Relaxed point defects in MgMo2O7 (P21/c)

Each is one defect in a periodic cell, named by the atoms that it adds and removes. Nearby atoms may have rearranged, and its site needn't be the most stable one. Unless it was free, the lattice is the bulk crystal's, which may come from another functional.

Mg in place of one O atom (Mg9Mo16O55, charge +3, atomic moments summing to 0.9 μB), loosely relaxed in r2SCAN:
80
Lattice="8.1385 -5.7078 0.0219 8.1385 5.7078 0.0219 1.7517 0 13.6362" pbc="T T T"
O 8.735 -3.364 0.851
O 8.824 2.362 0.933
O 5.829 -0.465 1.062
O 14.032 -0.513 1.129
Mg 7.254 -1.918 1.213
O 5.865 -3.458 1.363
Mg 7.354 3.791 1.356
O 8.744 -0.428 1.483
O 5.96 2.294 1.48
O 3.273 0.982 1.645
O 8.778 5.312 1.567
Mo 9.555 -4.586 1.812
O 11.397 0.855 1.753
Mo 9.535 1.044 1.891
Mo 13.279 0.805 1.984
Mo 5.136 0.856 1.961
O 7.429 -2.066 3.275
O 9.222 -4.065 3.456
O 12.046 -2.017 3.544
O 9.122 1.436 3.526
O 7.605 3.632 3.471
O 5.464 0.536 3.629
O 13.733 0.599 3.644
O 4.031 -2.387 3.682
Mo 8.101 -2.674 4.723
Mo 8.175 3.052 4.988
Mo 11.667 -2.169 5.184
O 9.788 -2.042 5.258
Mo 11.856 3.285 5.354
O 7.504 -4.19 5.535
Mg 14.235 0.141 5.508
O 10.011 2.959 5.477
Mg 5.547 0.599 5.622
O 7.215 1.732 5.567
O 4.12 1.987 5.634
O 7.079 -1.808 6.018
O 4.197 -0.864 6.024
O 12.646 -0.896 6.022
O 13.008 2.1 6.055
O 7.674 4.395 6.092
Mo 6.57 -3.232 7.346
O 14.375 0.634 7.708
O 11.091 -2.195 7.834
O 5.606 0.722 7.764
O 11.074 0.719 8.04
O 10.892 3.499 8.035
Mg 15.694 -0.787 8.109
Mg 12.517 -0.703 8.078
O 2.491 0.739 8.071
O 8.278 -3.266 8.198
Mg 4.035 -0.632 8.177
O 5.574 -2.217 8.28
O 14.149 -2.116 8.307
O 8.361 1.972 8.353
Mo 10.088 -3.402 8.627
Mo 6.53 1.932 8.682
Mo 10.226 2.042 8.74
O 8.287 4.799 9.951
O 12.538 -0.497 10.083
O 4.143 -0.442 10.148
O 10.34 -3.287 10.326
O 8.529 -0.604 10.296
O 6.227 1.708 10.321
O 10.494 2.102 10.431
Mo 16.347 -0.656 11.733
Mo 12.701 -0.615 11.802
Mo 4.49 -0.54 11.842
Mo 8.204 -0.511 11.958
O 8.916 -4.85 12.085
O 14.552 -0.618 12.182
O 6.321 -0.546 12.17
O 11.969 -2.075 12.337
Mg 10.417 -3.406 12.356
O 11.973 3.678 12.431
O 8.937 0.959 12.502
Mg 10.522 2.247 12.469
O 11.902 0.718 12.585
O 9.085 3.823 12.61
O 3.646 0.758 12.668
O 9.032 -1.893 12.751

Mg in place of one O atom (Mg9Mo16O55, charge +1, atomic moments summing to 0.9 μB), loosely relaxed in r2SCAN:
80
Lattice="8.1385 -5.7078 0.0219 8.1385 5.7078 0.0219 1.7517 0 13.6362" pbc="T T T"
O 6.16 -0.513 0.785
O 8.67 2.081 0.79
O 8.832 -3.649 0.918
O 14.149 -0.567 1.034
Mg 7.492 -2.133 1.237
O 5.93 -3.482 1.255
O 8.981 -0.728 1.305
Mg 7.393 3.645 1.254
O 8.949 4.915 1.261
O 5.906 2.256 1.373
O 3.487 0.667 1.475
O 11.53 0.838 1.461
Mo 1.574 0.706 1.646
Mo 9.637 0.832 1.65
Mo 5.299 0.701 1.798
Mo 13.355 0.765 1.844
O 7.513 -2.083 3.234
O 9.473 -4.807 3.333
O 9.351 1.105 3.296
O 11.894 -1.617 3.426
O 7.548 3.869 3.385
O 5.63 0.456 3.469
O 13.729 0.636 3.533
O 3.729 -2.044 3.628
Mo 7.867 -2.073 4.922
Mo 11.593 -2.002 5.046
Mo 7.918 3.679 5.054
O 9.718 -2.029 5.226
O 4.153 2.147 5.287
Mo 11.639 3.514 5.318
O 9.701 3.446 5.395
Mg 13.919 0.705 5.467
O 7.126 -3.487 5.629
O 7.156 -0.655 5.608
Mg 5.647 0.75 5.564
O 7.023 2.311 5.608
O 12.455 2.041 5.75
O 4.331 -0.773 5.988
O 12.501 -0.779 6.035
O 15.517 -0.603 6.055
O 5.528 1.048 7.674
O 11.152 3.437 7.769
O 10.835 -2.409 7.859
O 2.481 0.471 8.047
O 10.83 0.641 8.011
Mg 12.159 -0.935 8.101
Mg 4.31 -0.641 8.087
Mg 15.827 -0.486 8.169
O 8.392 2.456 8.213
O 6.077 -1.881 8.288
O 14.162 -1.617 8.27
O 8.135 -4.187 8.366
Mo 10.196 2.172 8.578
Mo 6.463 2.267 8.644
Mo 10.012 -3.724 8.725
Mo 7.134 -2.768 9.358
O 8.328 4.835 10.045
O 4.268 -0.55 10.102
O 12.295 -0.633 10.082
O 6.302 2.12 10.324
O 10.44 2.285 10.28
O 10.456 -3.687 10.396
O 8.065 -1.479 10.412
O 14.474 1.962 10.53
Mo 4.48 -0.744 11.818
Mo 12.628 -0.716 11.776
Mo 16.294 -0.747 11.807
O 8.909 0.711 12.006
Mo 8.169 -0.836 12.161
O 14.466 -0.672 12.168
O 8.949 -5.013 12.264
O 6.239 -0.831 12.294
Mg 10.405 2.105 12.307
Mg 10.518 -3.633 12.424
O 11.984 -2.19 12.377
O 11.856 3.504 12.351
O 11.797 0.596 12.58
O 8.973 3.622 12.587
O 3.728 0.598 12.692
O 9.159 -2.177 12.815

Mg in place of one O atom (Mg9Mo16O55, charge -1, atomic moments summing to 2.6 μB), loosely relaxed in r2SCAN:
80
Lattice="8.1385 -5.7078 0.0219 8.1385 5.7078 0.0219 1.7517 0 13.6362" pbc="T T T"
O 8.819 -3.578 0.927
O 8.844 2.063 0.944
O 5.946 -0.635 1.028
O 14.149 -0.618 1.035
O 5.909 -3.563 1.211
Mg 7.393 -2.099 1.203
O 8.961 -0.745 1.259
O 5.828 2.16 1.252
Mg 7.361 3.488 1.27
O 8.869 4.85 1.531
Mo 1.456 0.698 1.675
O 11.572 0.741 1.708
Mo 9.674 0.73 1.808
O 3.385 0.742 1.875
Mo 5.215 0.693 1.945
Mo 13.424 0.699 1.937
O 7.498 -1.998 3.201
O 7.41 3.325 3.276
O 3.753 -1.957 3.375
O 11.993 -1.676 3.385
O 9.288 0.883 3.462
O 5.742 0.593 3.599
O 14.103 0.67 3.592
Mg 7.979 -4.99 4.068
Mo 7.894 -1.926 4.892
Mo 11.63 -1.988 5.027
Mo 7.851 3.329 4.956
Mo 11.582 3.529 5.056
O 9.769 -1.923 5.194
O 9.735 3.39 5.265
O 7.395 -3.615 5.448
O 15.589 -0.63 5.441
O 4.117 2.134 5.375
Mg 5.571 0.706 5.613
O 12.428 2.084 5.573
Mg 13.893 0.708 5.698
O 7.067 -0.721 5.824
O 4.157 -0.775 5.921
O 12.521 -0.763 6.004
O 6.983 2.198 6.016
O 5.522 0.782 7.726
O 13.928 0.772 7.774
O 11.034 -2.22 7.94
Mg 4.161 -0.723 8.005
O 10.947 3.468 7.98
O 5.712 -2.119 8.141
Mg 12.446 -0.72 8.084
O 2.662 0.702 8.067
O 10.966 0.677 8.088
O 13.936 -2.093 8.231
O 8.349 -3.447 8.402
O 8.392 2.034 8.366
Mo 6.494 2.058 8.51
Mo 6.494 -3.567 8.655
Mo 10.192 -3.527 8.73
Mo 10.205 2.086 8.74
O 4.272 -0.67 10.034
O 12.465 -0.603 10.114
O 6.269 1.78 10.172
O 8.65 -0.91 10.275
O 14.296 1.925 10.331
O 8.624 4.726 10.323
O 10.526 -3.483 10.424
O 10.517 2.145 10.442
Mo 4.622 -0.706 11.725
Mo 12.782 -0.685 11.812
Mo 8.329 -0.718 11.933
Mo 16.486 -0.75 12.003
O 6.449 -0.721 12.085
O 14.604 -0.707 12.178
O 9.093 -4.95 12.384
O 12.079 -2.137 12.42
O 9.067 0.772 12.401
O 12.053 3.576 12.418
Mg 10.594 -3.548 12.469
O 3.858 0.661 12.489
Mg 10.598 2.141 12.475
O 12.008 0.655 12.627
O 9.16 -2.071 12.747
O 9.186 3.618 12.812

Mg in place of one Mo atom (Mg9Mo15O56, charge -4), loosely relaxed in r2SCAN:
80
Lattice="8.1385 -5.7078 0.0219 8.1385 5.7078 0.0219 1.7517 0 13.6362" pbc="T T T"
O 8.883 2.048 0.915
O 8.818 -3.699 0.964
O 5.955 -0.763 0.996
O 14.124 -0.813 1.083
O 5.861 -3.779 1.218
O 5.992 2.029 1.22
O 8.947 4.859 1.247
Mg 7.43 3.488 1.257
O 8.863 -0.768 1.437
O 11.49 0.712 1.516
O 3.419 0.755 1.514
Mg 7.355 -2.286 1.588
Mo 1.534 0.655 1.726
Mo 9.652 0.716 1.847
Mo 13.326 0.507 1.941
Mo 5.249 0.605 1.868
O 11.865 -1.509 3.175
O 3.563 -1.53 3.283
O 7.461 3.497 3.278
O 9.381 -4.937 3.405
O 7.241 -2.443 3.423
O 5.679 0.538 3.52
O 9.389 1.056 3.489
O 13.807 0.563 3.59
Mo 11.608 -1.97 4.851
Mo 7.836 3.646 4.975
Mo 11.528 3.761 4.959
O 4.274 2.195 5.14
O 9.895 -2.073 5.182
Mg 7.783 -2.031 5.183
O 12.298 2.239 5.237
O 9.682 3.618 5.315
O 15.337 -0.583 5.593
Mg 5.724 0.74 5.596
Mg 13.841 0.894 5.609
O 12.418 -0.694 5.85
O 4.139 -0.695 5.942
O 7.038 2.379 5.862
O 7.081 -0.474 5.995
O 7.091 -3.574 6.352
O 13.393 0.985 7.671
O 5.425 1.026 7.781
Mg 12.364 -0.674 7.921
O 11.324 -2.36 8.012
Mg 4.229 -0.687 8.042
O 11.03 3.375 8.003
O 14.066 -1.861 8.088
O 2.581 0.568 8.083
O 10.71 0.566 8.067
Mo 6.545 -3.545 8.161
O 8.611 -3.113 8.313
O 8.344 2.152 8.365
O 5.69 -2.039 8.472
Mo 6.45 2.265 8.521
Mo 10.265 -3.561 8.725
Mo 10.156 2.052 8.733
O 15.002 1.421 9.737
O 12.439 -0.701 10.037
O 4.25 -0.46 10.118
O 6.182 2.148 10.207
O 8.759 4.586 10.266
O 10.453 2.031 10.45
O 10.495 -3.557 10.475
O 8.625 -0.932 10.5
Mo 12.78 -0.778 11.718
Mo 4.59 -0.671 11.787
Mo 16.495 -0.854 11.91
O 14.612 -0.832 12.077
Mo 8.32 -0.792 12.155
O 6.4 -0.678 12.178
O 12.04 3.532 12.333
O 9.084 -5.074 12.381
O 12.031 -2.178 12.408
Mg 10.523 -3.598 12.464
O 12.049 0.616 12.477
Mg 10.607 2.071 12.458
O 9.121 0.682 12.592
O 3.805 0.623 12.669
O 9.157 3.523 12.77
O 9.13 -2.185 12.9

Mg in place of one Mo atom (Mg9Mo15O56, charge -3, atomic moments summing to 0.8 μB), loosely relaxed in r2SCAN:
80
Lattice="8.1385 -5.7078 0.0219 8.1385 5.7078 0.0219 1.7517 0 13.6362" pbc="T T T"
O 8.866 2.061 0.927
O 8.79 -3.683 0.98
O 5.944 -0.741 1.004
O 14.116 -0.788 1.132
O 5.958 2.054 1.209
O 5.863 -3.757 1.251
Mg 7.411 3.498 1.26
O 8.928 4.879 1.259
O 8.87 -0.752 1.445
Mg 7.343 -2.236 1.542
O 11.491 0.739 1.548
O 3.384 0.76 1.515
Mo 1.504 0.672 1.742
Mo 5.221 0.628 1.849
Mo 9.648 0.738 1.855
Mo 13.326 0.534 1.979
O 11.907 -1.471 3.195
O 3.585 -1.563 3.301
O 7.472 3.48 3.284
O 9.362 -4.933 3.426
O 7.228 -2.375 3.418
O 5.643 0.559 3.5
O 9.377 1.073 3.495
O 13.818 0.583 3.627
Mo 11.642 -1.961 4.858
Mo 7.85 3.604 4.977
Mo 11.542 3.755 4.976
O 4.333 2.221 5.138
Mg 7.901 -2.238 5.172
O 9.928 -2.136 5.174
O 12.313 2.242 5.273
O 9.694 3.612 5.32
O 15.317 -0.652 5.612
O 7.091 -0.584 5.643
Mg 5.707 0.734 5.558
Mg 13.824 0.85 5.65
O 4.148 -0.683 5.942
O 12.402 -0.687 5.887
O 7.081 2.313 5.858
O 7.114 -3.642 6.335
O 5.53 0.943 7.717
O 13.411 0.981 7.701
O 11.33 -2.355 8.03
Mg 12.365 -0.67 7.963
O 11.039 3.379 8.011
O 14.047 -1.895 8.067
Mg 4.213 -0.686 8.054
O 2.602 0.583 8.084
O 10.713 0.574 8.084
Mo 6.563 -3.541 8.162
O 8.612 -3.099 8.276
O 5.737 -2.004 8.381
O 8.342 2.155 8.368
Mo 6.457 2.246 8.506
Mo 10.263 -3.554 8.727
Mo 10.161 2.063 8.746
O 15.003 1.494 9.763
O 12.44 -0.692 10.063
O 4.257 -0.477 10.117
O 6.143 2.112 10.177
O 8.737 4.596 10.261
O 10.472 -3.551 10.475
O 8.632 -0.92 10.479
O 10.453 2.049 10.458
Mo 12.766 -0.773 11.748
Mo 4.582 -0.671 11.794
Mo 16.481 -0.842 11.908
Mo 8.312 -0.78 12.131
O 14.6 -0.823 12.099
O 6.396 -0.674 12.176
O 12.032 3.539 12.346
O 9.067 -5.063 12.382
O 12.019 -2.18 12.422
Mg 10.507 -3.591 12.464
O 12.025 0.614 12.511
Mg 10.592 2.08 12.47
O 9.095 0.698 12.581
O 3.792 0.626 12.666
O 9.14 3.539 12.775
O 9.119 -2.163 12.904

Mo in place of one O atom (Mg8Mo17O55, charge +2, atomic moments summing to 1.8 μB), loosely relaxed in r2SCAN:
80
Lattice="8.1385 -5.7078 0.0219 8.1385 5.7078 0.0219 1.7517 0 13.6362" pbc="T T T"
O 8.617 -3.607 0.669
Mg 7.442 -2.047 0.773
O 8.906 2.05 0.872
O 5.637 -3.609 1.198
O 6.085 1.846 1.296
Mg 7.514 3.453 1.305
O 8.812 -0.793 1.429
O 11.511 0.54 1.357
Mo 1.498 0.818 1.43
O 9.054 4.922 1.5
O 5.911 -1.07 1.669
O 14.479 -0.616 1.653
Mo 9.697 0.692 1.731
O 3.448 0.771 1.747
Mo 5.228 0.579 2.092
Mo 13.225 0.42 2.178
Mo 5.79 -2.91 2.94
O 9.161 -4.218 3.175
O 12.238 -1.187 3.296
O 7.631 3.202 3.304
O 9.606 1.017 3.39
O 4.117 -2.024 3.762
O 5.498 0.749 3.777
O 13.442 1.125 3.948
Mo 8.196 -3.058 4.327
O 6.873 -1.792 4.258
O 9.746 -1.886 4.687
Mo 11.57 -1.697 4.843
Mo 7.913 3.354 4.988
O 12.24 -3.229 5.277
O 9.776 3.512 5.326
O 15.184 -0.949 5.524
Mo 11.65 3.619 5.459
O 7.603 -4.043 5.599
Mg 5.391 1.002 5.748
Mg 13.909 0.646 5.838
O 7.146 2.006 5.8
O 12.2 -0.538 6.025
O 4.227 -0.618 6.116
O 12.48 2.269 6.076
O 10.865 -2.114 7.843
O 5.642 0.823 7.803
O 13.873 0.754 7.882
O 10.938 3.622 7.861
O 2.738 0.796 8.023
O 13.85 -2.083 8.1
Mg 12.307 -0.676 8.129
Mg 4.225 -0.625 8.241
O 10.916 0.843 8.214
O 8.359 2.195 8.397
O 8.293 -3.524 8.501
O 5.643 -2.132 8.465
Mo 6.483 2.179 8.629
Mo 10.161 -3.471 8.674
Mo 6.451 -3.63 8.828
Mo 10.184 2.296 8.766
O 8.481 -0.772 9.942
O 12.508 -0.728 10.133
O 8.498 4.492 10.226
O 10.624 -3.373 10.331
O 4.137 -0.441 10.276
O 6.173 2.019 10.288
O 10.579 2.445 10.435
O 14.329 1.735 10.49
Mo 8.278 -0.617 11.615
Mo 12.791 -0.738 11.835
Mo 16.455 -0.811 11.887
Mo 4.606 -0.643 11.92
O 9.115 -5.001 12.112
O 6.456 -0.617 12.117
O 9.03 0.839 12.147
Mg 10.566 -3.562 12.287
O 14.625 -0.723 12.301
O 9.106 -1.974 12.439
Mg 10.597 2.161 12.437
O 12.082 -2.181 12.465
O 11.9 0.59 12.532
O 12.142 3.566 12.499
O 3.833 0.625 12.923
O 9.172 3.669 12.855

Mo in place of one O atom (Mg8Mo17O55, charge +4), loosely relaxed in r2SCAN:
80
Lattice="8.1385 -5.7078 0.0219 8.1385 5.7078 0.0219 1.7517 0 13.6362" pbc="T T T"
O 8.439 -3.561 0.585
Mg 6.942 -2.253 0.816
O 8.661 1.745 1.045
O 5.807 -0.632 1.11
O 5.905 2.211 1.255
Mg 7.477 3.568 1.277
O 14.222 -0.618 1.42
O 5.536 -3.65 1.503
Mo 9.489 -4.628 1.564
O 11.205 0.365 1.631
O 3.251 0.999 1.577
O 8.846 5.193 1.603
Mo 5.097 0.812 1.847
Mo 9.439 0.553 2.073
Mo 13.038 0.269 2.241
O 8.491 -1.078 2.298
O 9.101 -3.846 3.08
O 12.21 -1.393 3.35
O 7.625 3.444 3.293
Mo 5.636 -3.259 3.391
O 5.446 0.706 3.532
O 9.433 1.198 3.623
O 4.275 -2.214 3.813
O 13.663 0.596 3.999
Mo 8.161 -1.963 4.086
O 7.041 -3.269 4.776
O 7.353 -0.666 4.807
O 9.874 -1.974 4.887
Mo 8.092 3.486 4.942
Mo 11.752 -1.901 4.983
O 9.986 3.488 5.183
O 4.327 2.291 5.297
Mg 5.797 0.801 5.529
O 15.612 -0.759 5.657
O 7.286 2.17 5.749
Mo 11.713 3.511 5.834
Mg 14.114 0.534 5.939
O 4.492 -0.742 5.992
O 12.62 2.07 5.985
O 12.483 -0.716 6.065
O 11.054 -2.207 7.711
O 5.802 0.796 7.661
O 11.103 3.542 7.707
O 13.991 0.779 7.929
O 2.847 0.704 7.971
O 14.034 -2.106 8.118
O 8.398 -3.51 8.196
Mg 12.482 -0.763 8.176
O 11.029 0.756 8.165
Mg 4.416 -0.543 8.334
O 5.727 -2.102 8.367
O 8.529 2.072 8.365
Mo 10.248 -3.529 8.53
Mo 6.618 2.11 8.572
Mo 10.304 2.186 8.737
Mo 6.608 -3.55 8.78
O 8.255 -0.886 9.981
O 10.541 -3.383 10.216
O 12.513 -0.734 10.151
O 6.24 1.862 10.196
O 8.46 4.298 10.223
O 4.044 -0.586 10.29
O 10.689 2.324 10.39
O 14.602 1.896 10.462
Mo 8.12 -0.651 11.653
Mo 16.412 -0.93 11.864
Mo 12.74 -0.823 11.861
O 9.009 -5.083 12.012
Mo 4.454 -0.697 11.97
O 8.974 0.796 12.068
Mg 10.404 -3.58 12.198
O 6.297 -0.581 12.151
O 14.578 -0.846 12.299
O 11.98 -2.266 12.424
O 8.926 -2.027 12.475
Mg 10.558 2.047 12.453
O 11.874 0.505 12.594
O 12.022 3.511 12.619
O 3.647 0.605 12.858
O 9.205 3.619 12.866

Mo in place of one O atom (Mg8Mo17O55, charge -2), loosely relaxed in r2SCAN:
80
Lattice="8.1385 -5.7078 0.0219 8.1385 5.7078 0.0219 1.7517 0 13.6362" pbc="T T T"
O 8.934 2.084 0.822
O 8.863 -3.616 0.888
Mg 7.607 -2.025 1.123
O 6.025 2.282 1.105
Mg 7.598 3.605 1.24
O 9.175 4.9 1.234
O 5.957 -3.209 1.283
O 14.588 -0.428 1.325
O 11.683 0.8 1.314
O 9.105 -0.742 1.362
O 6.184 -0.547 1.399
O 3.517 0.79 1.463
Mo 1.633 0.751 1.657
Mo 9.857 0.805 1.704
Mo 5.327 0.912 1.894
Mo 13.475 0.77 1.961
Mo 5.716 -2.845 3.243
O 7.551 3.353 3.214
O 9.454 -4.803 3.33
O 11.906 -1.914 3.313
O 9.689 1.12 3.358
O 5.533 1.022 3.593
O 4.037 -2.107 3.76
O 13.363 0.969 3.818
O 9.491 -2.273 4.811
Mo 11.339 -2.17 4.913
Mo 7.822 3.52 4.929
Mo 7.483 -2.395 4.962
O 9.614 3.632 5.213
O 6.878 -0.782 5.262
O 15.161 -0.73 5.476
O 3.915 2.057 5.465
Mg 5.579 0.758 5.625
Mo 11.524 3.507 5.619
Mg 13.632 0.565 5.743
O 7.064 2.166 5.78
O 12.078 -0.864 5.922
O 12.106 1.911 5.92
O 4.231 -0.693 6.099
O 6.907 -3.628 6.167
O 10.881 3.493 7.692
O 13.661 0.542 7.806
O 5.756 0.677 7.761
O 10.75 -2.258 7.922
Mg 12.178 -0.839 8.014
O 13.718 -2.21 8.074
Mg 4.282 -0.729 8.116
O 2.793 0.656 8.171
O 10.791 0.676 8.169
O 5.6 -2.284 8.258
O 8.324 -3.777 8.469
Mo 14.551 1.909 8.523
O 8.31 2.236 8.479
Mo 6.445 2.096 8.601
Mo 10.172 2.189 8.73
Mo 10.129 -3.64 8.776
O 12.446 -0.813 10.065
O 4.356 -0.636 10.124
O 8.627 -0.933 10.152
O 14.364 1.612 10.195
O 8.694 4.837 10.223
O 6.115 1.931 10.275
O 10.603 2.449 10.396
O 10.532 -3.465 10.454
Mo 12.83 -0.738 11.744
Mo 4.715 -0.652 11.813
Mo 8.404 -0.664 11.816
Mo 16.531 -0.677 11.906
O 14.669 -0.735 12.166
O 6.554 -0.625 12.176
O 9.133 0.854 12.231
O 9.069 -4.86 12.344
Mg 10.627 -3.526 12.442
O 12.013 0.644 12.423
Mg 10.678 2.211 12.395
O 12.141 -2.141 12.481
O 12.222 3.579 12.472
O 3.867 0.664 12.616
O 9.266 -1.959 12.714
O 9.266 3.73 12.735

Mo in place of one O atom (Mg8Mo17O55, charge +3, atomic moments summing to 0.9 μB), loosely relaxed in r2SCAN:
80
Lattice="8.1385 -5.7078 0.0219 8.1385 5.7078 0.0219 1.7517 0 13.6362" pbc="T T T"
O 8.568 -3.639 0.649
Mg 7.382 -2.049 0.719
O 8.878 2.057 0.877
O 5.607 -3.624 1.185
O 6.073 1.81 1.31
Mg 7.48 3.464 1.281
O 8.738 -0.806 1.421
O 11.47 0.491 1.416
Mo 1.481 0.891 1.465
O 9.001 5.022 1.452
O 14.45 -0.594 1.643
O 5.853 -1.085 1.672
Mo 9.636 0.676 1.721
O 3.39 0.81 1.742
Mo 5.194 0.565 2.096
Mo 13.187 0.42 2.194
Mo 5.723 -2.919 2.919
O 9.085 -4.191 3.12
O 12.269 -1.202 3.342
O 7.649 3.247 3.279
O 9.521 0.988 3.378
O 4.082 -2.081 3.744
O 5.459 0.724 3.776
O 13.547 1.098 3.958
O 6.807 -1.844 4.322
Mo 8.2 -2.966 4.384
O 9.773 -1.937 4.699
Mo 11.624 -1.711 4.893
Mo 7.935 3.349 4.97
O 12.31 -3.233 5.305
O 9.796 3.486 5.317
O 15.224 -0.956 5.543
Mo 11.662 3.589 5.485
O 7.701 -4.041 5.61
Mg 5.435 0.977 5.779
O 7.17 1.986 5.751
Mg 13.973 0.633 5.872
O 12.248 -0.534 6.039
O 4.271 -0.648 6.093
O 12.519 2.239 6.057
O 10.887 -2.118 7.776
O 5.668 0.815 7.815
O 10.969 3.606 7.807
O 13.9 0.756 7.904
O 2.755 0.789 7.99
O 13.86 -2.094 8.129
Mg 12.331 -0.68 8.168
O 10.925 0.832 8.202
Mg 4.24 -0.629 8.259
O 8.377 2.199 8.388
O 8.315 -3.513 8.489
O 5.656 -2.132 8.481
Mo 10.185 -3.47 8.633
Mo 6.504 2.172 8.654
Mo 10.204 2.293 8.742
Mo 6.477 -3.622 8.85
O 8.452 -0.753 9.905
O 12.489 -0.707 10.17
O 8.474 4.49 10.222
O 10.665 -3.353 10.283
O 4.129 -0.419 10.295
O 6.201 1.999 10.312
O 10.606 2.461 10.408
O 14.363 1.748 10.512
Mo 8.266 -0.606 11.578
Mo 16.444 -0.803 11.879
Mo 12.78 -0.728 11.868
Mo 4.602 -0.614 11.937
O 9.126 -5 12.091
O 6.452 -0.607 12.128
O 9.036 0.839 12.113
Mg 10.566 -3.554 12.231
O 14.617 -0.71 12.317
O 9.093 -1.976 12.396
Mg 10.595 2.175 12.417
O 12.066 -2.173 12.495
O 12.124 3.603 12.522
O 11.896 0.6 12.585
O 9.156 3.67 12.851
O 3.843 0.667 12.95

Mo in place of one O atom (Mg8Mo17O55, charge +1, atomic moments summing to 0.9 μB), loosely relaxed in r2SCAN:
80
Lattice="8.1385 -5.7078 0.0219 8.1385 5.7078 0.0219 1.7517 0 13.6362" pbc="T T T"
O 8.674 -3.589 0.675
Mg 7.475 -2.051 0.848
O 8.899 2.084 0.886
O 5.67 -3.587 1.168
O 6.09 1.876 1.258
Mg 7.489 3.495 1.317
O 11.48 0.613 1.391
O 8.822 -0.746 1.45
Mo 1.505 0.816 1.465
O 9.063 4.911 1.5
O 5.908 -1.032 1.647
O 14.456 -0.593 1.559
O 3.453 0.788 1.729
Mo 9.686 0.744 1.784
Mo 5.242 0.604 2.069
Mo 13.23 0.47 2.18
Mo 5.823 -2.921 2.908
O 9.154 -4.239 3.182
O 12.247 -1.208 3.276
O 7.595 3.227 3.32
O 9.568 1.075 3.445
O 4.13 -2.063 3.725
O 5.52 0.775 3.755
O 13.462 1.076 3.953
Mo 8.133 -3.05 4.313
O 6.852 -1.768 4.327
O 9.76 -1.881 4.644
Mo 11.568 -1.712 4.817
Mo 7.916 3.33 5.001
O 12.22 -3.255 5.276
O 9.779 3.497 5.324
Mo 11.663 3.597 5.411
O 7.57 -4.073 5.59
O 15.201 -0.99 5.594
Mg 5.379 0.981 5.716
Mg 13.914 0.628 5.82
O 7.15 1.972 5.807
O 12.193 -0.554 6.018
O 4.213 -0.627 6.102
O 12.492 2.269 6.08
O 5.638 0.804 7.787
O 10.855 -2.115 7.872
O 13.869 0.737 7.879
O 10.928 3.617 7.903
O 2.744 0.794 8.035
O 13.836 -2.1 8.085
Mg 12.3 -0.681 8.1
Mg 4.223 -0.642 8.21
O 10.915 0.836 8.227
O 5.652 -2.142 8.439
O 8.35 2.191 8.4
O 8.292 -3.545 8.509
Mo 6.473 2.163 8.608
Mo 10.157 -3.481 8.691
Mo 6.447 -3.643 8.811
Mo 10.175 2.286 8.782
O 8.512 -0.807 9.984
O 12.521 -0.735 10.11
O 8.493 4.523 10.238
O 4.163 -0.463 10.25
O 6.161 2.004 10.268
O 10.614 -3.388 10.351
O 14.312 1.734 10.476
O 10.552 2.431 10.456
Mo 8.294 -0.632 11.656
Mo 12.793 -0.725 11.815
Mo 16.456 -0.791 11.904
Mo 4.615 -0.654 11.903
O 9.115 -4.981 12.128
O 6.466 -0.627 12.122
O 9.032 0.836 12.174
Mg 10.581 -3.559 12.313
O 14.62 -0.707 12.295
O 12.088 -2.167 12.449
O 9.126 -1.972 12.495
O 11.901 0.607 12.493
Mg 10.592 2.17 12.464
O 12.145 3.558 12.486
O 9.176 3.676 12.843
O 3.839 0.616 12.885

Mo in place of one O atom (Mg8Mo17O55, charge -1, atomic moments summing to 0.9 μB), loosely relaxed in r2SCAN:
80
Lattice="8.1385 -5.7078 0.0219 8.1385 5.7078 0.0219 1.7517 0 13.6362" pbc="T T T"
O 9.069 2.087 0.832
O 9.02 -3.649 0.885
O 6.259 1.942 1.114
O 6.147 -3.364 1.172
Mg 7.755 -2.107 1.174
O 11.793 0.749 1.216
Mg 7.656 3.519 1.3
O 9.217 4.863 1.255
O 9.134 -0.722 1.388
O 3.619 0.678 1.402
O 14.677 -0.527 1.642
Mo 1.744 0.691 1.669
Mo 9.979 0.789 1.674
O 6.116 -0.868 1.898
Mo 5.379 0.771 2.034
Mo 13.548 0.765 1.986
Mo 5.723 -2.699 3.057
O 9.63 -4.853 3.348
O 11.863 -1.894 3.317
O 9.899 1.115 3.326
O 7.613 3.146 3.268
O 3.993 -1.933 3.703
O 5.4 1.175 3.689
O 13.194 1.128 3.76
O 9.4 -2.221 4.751
Mo 7.388 -2.344 4.858
Mo 11.244 -2.114 4.902
Mo 7.722 3.549 4.953
O 6.829 -0.716 5.241
O 14.961 -0.704 5.287
O 9.497 3.783 5.344
Mo 11.432 3.635 5.45
O 3.814 2.142 5.528
Mg 13.464 0.663 5.661
Mg 5.503 0.798 5.662
O 11.944 -0.772 5.901
O 11.959 2.05 5.873
O 6.994 2.242 5.915
O 6.798 -3.586 6.025
O 4.134 -0.631 6.103
O 13.589 0.607 7.72
O 5.697 0.732 7.763
O 10.903 3.572 7.881
O 10.721 -2.214 7.988
O 13.689 -2.134 8.024
Mg 12.117 -0.775 7.979
Mg 4.272 -0.714 8.112
O 5.637 -2.229 8.2
O 2.816 0.705 8.21
O 10.743 0.758 8.192
O 8.295 -3.807 8.34
Mo 14.528 1.935 8.453
Mo 6.411 2.172 8.52
O 8.304 2.298 8.457
Mo 10.082 -3.623 8.779
Mo 10.132 2.26 8.76
O 12.449 -0.771 10.03
O 4.467 -0.646 10.124
O 14.344 1.629 10.124
O 8.663 -1.01 10.173
O 6.102 2.024 10.19
O 8.832 4.79 10.246
O 10.567 2.382 10.429
O 10.385 -3.485 10.483
Mo 12.851 -0.76 11.703
Mo 4.767 -0.707 11.815
Mo 8.445 -0.727 11.829
Mo 16.573 -0.742 11.911
O 14.702 -0.776 12.098
O 6.606 -0.681 12.228
O 9.156 0.795 12.22
O 9.09 -4.945 12.425
Mg 10.65 -3.584 12.448
O 12.159 -2.179 12.4
O 12.036 0.6 12.43
Mg 10.691 2.162 12.419
O 12.223 3.539 12.431
O 3.911 0.617 12.566
O 9.304 -1.977 12.768
O 9.245 3.661 12.801
